Relaxed structures from a DFT study of these cases:
- Sc in place of one Ni atom 0.2 Å below the Al/Ni-terminated NiAl(110) surface
- Sc in place of one Ni atom 2.1 Å below the Al/Ni-terminated NiAl(110) surface
- Sc in place of one Ni atom 4.2 Å below the Al/Ni-terminated NiAl(110) surface

They can include metastable forms, forms that only their symmetry keeps from distorting, and reference structures, such as a clean host or a free molecule. Many lattices were held, and may come from another functional. Learned potentials proposed many of the starting structures, and made any amorphous part.

A slab (36 Al, 35 Ni and 1 Sc atoms), relaxed in rev-vdW-DF2 with the first 24 atoms held:
72
Lattice="8.6358 0 0 -2.8786 8.1419 0 0 0 23.7" pbc="T T F"
Ni 0 0 5.5
Al 6.237 0.678 5.5
Ni 3.838 1.357 5.5
Al 1.439 2.035 5.5
Ni -0.96 2.714 5.5
Al 5.277 3.392 5.5
Ni 2.879 4.071 5.5
Al 0.48 4.75 5.5
Ni -1.919 5.428 5.5
Al 4.318 6.106 5.5
Ni 1.919 6.785 5.5
Al -0.48 7.463 5.5
Al 4.318 0 7.535
Ni 1.919 0.678 7.535
Al -0.48 1.357 7.535
Ni 5.757 2.035 7.535
Al 3.358 2.714 7.535
Ni 0.959 3.392 7.535
Al -1.439 4.071 7.535
Ni 4.798 4.75 7.535
Al 2.399 5.428 7.535
Ni 0 6.106 7.535
Al -2.399 6.785 7.535
Ni 3.838 7.463 7.535
Al 6.241 0.674 9.556
Ni 3.838 1.353 9.561
Al 1.439 2.036 9.583
Ni -0.959 2.718 9.561
Al 5.273 3.398 9.556
Ni 2.868 4.075 9.564
Al 0.477 4.752 9.586
Ni -1.918 5.431 9.563
Al 4.318 6.106 9.558
Ni 1.918 6.782 9.563
Al -0.477 7.461 9.586
Ni -2.867 8.138 9.564
Ni 1.928 0.671 11.648
Al -0.471 1.355 11.584
Ni 5.757 2.035 11.554
Al 3.35 2.715 11.583
Ni 0.951 3.4 11.648
Al -1.435 4.08 11.603
Ni 4.8 4.759 11.582
Al 2.39 5.429 11.612
Al -2.39 6.783 11.612
Ni 3.836 7.454 11.582
Al 1.435 8.132 11.603
Ni 0 6.106 11.666
Ni -0.005 0.017 13.604
Al 6.235 0.683 13.579
Ni 3.819 1.37 13.587
Ni -0.94 2.7 13.589
Al 5.28 3.387 13.579
Ni 2.883 4.052 13.604
Al 4.317 6.106 13.623
Al 1.44 2.035 13.705
Al 0.478 4.772 13.74
Ni -1.904 5.43 13.652
Ni 1.904 6.782 13.653
Al -0.478 7.441 13.739
Ni 5.757 2.036 15.489
Ni 4.872 4.699 15.538
Ni 3.763 7.513 15.538
Al 4.363 0.148 15.715
Ni 1.917 0.621 15.678
Ni 0.961 3.448 15.677
Al 7.151 3.924 15.715
Al 2.581 5.375 15.72
Al 6.054 6.837 15.719
Al 8.152 1.359 15.757
Al 3.361 2.712 15.757
Sc 0 6.108 16.469

A slab (36 Al, 35 Ni and 1 Sc atoms), relaxed in rev-vdW-DF2 with the first 24 atoms held:
72
Lattice="8.6358 0 0 -2.8786 8.1419 0 0 0 23.7" pbc="T T F"
Ni 0 0 5.5
Al 6.237 0.678 5.5
Ni 3.838 1.357 5.5
Al 1.439 2.035 5.5
Ni -0.96 2.714 5.5
Al 5.277 3.392 5.5
Ni 2.879 4.071 5.5
Al 0.48 4.75 5.5
Ni -1.919 5.428 5.5
Al 4.318 6.106 5.5
Ni 1.919 6.785 5.5
Al -0.48 7.463 5.5
Al 4.318 0 7.535
Ni 1.919 0.678 7.535
Al -0.48 1.357 7.535
Ni 5.757 2.035 7.535
Al 3.358 2.714 7.535
Ni 0.959 3.392 7.535
Al -1.439 4.071 7.535
Ni 4.798 4.75 7.535
Al 2.399 5.428 7.535
Ni 0 6.106 7.535
Al -2.399 6.785 7.535
Ni 3.838 7.463 7.535
Ni 0 0 9.565
Al 6.239 0.686 9.552
Ni 3.833 1.353 9.552
Al 1.435 2.039 9.573
Ni -0.95 2.723 9.579
Al 5.277 3.393 9.575
Ni 2.878 4.071 9.562
Al 0.48 4.749 9.575
Ni 6.706 5.418 9.579
Al 4.322 6.102 9.573
Ni 1.923 6.788 9.552
Al -0.482 7.456 9.552
Al 4.317 0 11.612
Ni 1.93 0.644 11.571
Al 8.156 1.352 11.597
Ni 5.761 2.011 11.588
Al 3.365 2.69 11.58
Al -1.44 4.071 11.604
Al 2.392 5.45 11.581
Ni -0.005 6.13 11.587
Al -2.4 6.789 11.597
Ni 3.826 7.497 11.571
Ni 0.978 3.404 11.663
Ni 4.779 4.737 11.663
Ni 3.843 1.381 13.633
Al 1.384 1.903 13.613
Al 5.445 3.35 13.636
Al 0.311 4.791 13.635
Al 4.372 6.238 13.613
Ni 1.913 6.76 13.633
Ni 0 -0.001 13.653
Al 6.229 0.67 13.674
Ni -0.906 2.667 13.659
Ni 6.663 5.474 13.659
Al -0.472 7.47 13.674
Sc 2.878 4.07 14.015
Ni 1.927 0.736 15.612
Ni 5.757 2.061 15.62
Ni 1.025 3.396 15.631
Ni 4.732 4.745 15.631
Ni 0.001 6.079 15.62
Ni 3.83 7.405 15.613
Al 4.318 -0.001 15.765
Al 8.138 1.326 15.806
Al -1.439 4.071 15.807
Al -2.38 6.815 15.806
Al 3.435 2.566 16.266
Al 2.323 5.574 16.266

A slab (36 Al, 35 Ni and 1 Sc atoms), relaxed in rev-vdW-DF2 with the first 24 atoms held:
72
Lattice="8.6358 0 0 -2.8786 8.1419 0 0 0 23.7" pbc="T T F"
Ni 0 0 5.5
Al 6.237 0.678 5.5
Ni 3.838 1.357 5.5
Al 1.439 2.035 5.5
Ni -0.96 2.714 5.5
Al 5.277 3.392 5.5
Ni 2.879 4.071 5.5
Al 0.48 4.75 5.5
Ni -1.919 5.428 5.5
Al 4.318 6.106 5.5
Ni 1.919 6.785 5.5
Al -0.48 7.463 5.5
Al 4.318 0 7.535
Ni 1.919 0.678 7.535
Al -0.48 1.357 7.535
Ni 5.757 2.035 7.535
Al 3.358 2.714 7.535
Ni 0.959 3.392 7.535
Al -1.439 4.071 7.535
Ni 4.798 4.75 7.535
Al 2.399 5.428 7.535
Ni 0 6.106 7.535
Al -2.399 6.785 7.535
Ni 3.838 7.463 7.535
Al 5.306 3.319 9.504
Al 4.289 6.18 9.504
Ni -0.006 0.029 9.557
Al 6.237 0.678 9.616
Ni 3.844 1.328 9.557
Al 1.449 2.036 9.567
Ni -0.937 2.695 9.561
Ni 2.927 4.087 9.639
Al 0.479 4.749 9.565
Ni 6.668 5.412 9.639
Ni 1.896 6.803 9.561
Al -0.49 7.463 9.567
Al 4.317 0 11.64
Ni 1.919 0.678 11.638
Al -0.48 1.356 11.641
Al 3.313 2.565 11.634
Ni 1.028 3.358 11.631
Al -1.266 4.01 11.626
Al 2.225 5.489 11.626
Ni -0.069 6.141 11.631
Al -2.354 6.934 11.634
Ni 5.765 2.069 11.705
Ni 3.829 7.43 11.705
Sc 4.797 4.75 11.752
Ni 2.926 4.096 13.635
Ni 6.668 5.402 13.635
Ni -0.009 0.029 13.705
Ni 3.846 1.327 13.705
Al 1.449 2.042 13.701
Ni -0.946 2.699 13.689
Al 0.479 4.749 13.687
Ni 1.904 6.799 13.689
Al -0.49 7.456 13.701
Al 6.236 0.678 13.773
Al 5.313 3.286 13.943
Al 4.28 6.212 13.943
Ni 1.918 0.678 15.621
Ni 0.959 3.413 15.617
Ni -0.001 6.085 15.617
Ni 4.797 4.749 15.738
Ni 5.777 1.951 15.801
Ni 3.816 7.547 15.801
Al -0.446 1.379 15.889
Al 3.336 2.712 15.861
Al -1.428 4.073 15.873
Al 2.386 5.425 15.873
Al -2.378 6.786 15.861
Al 1.404 8.119 15.889
